Relaxed crystal structures

ScAsS3 (Pnma), relaxed in HSE06:
{"group": "Pnma", "cell": {"a": 9.483, "b": 3.611, "c": 14.052}, "sites": [["Sc", "4c", 0.1447, 0.25, 0.0404], ["As", "4c", 0.0591, 0.25, 0.6285], ["S", "4c", 0.1649, 0.25, 0.4856], ["S", "4c", 0.3102, 0.25, 0.1939], ["S", "4c", 0.5031, 0.25, 0.6097]]}
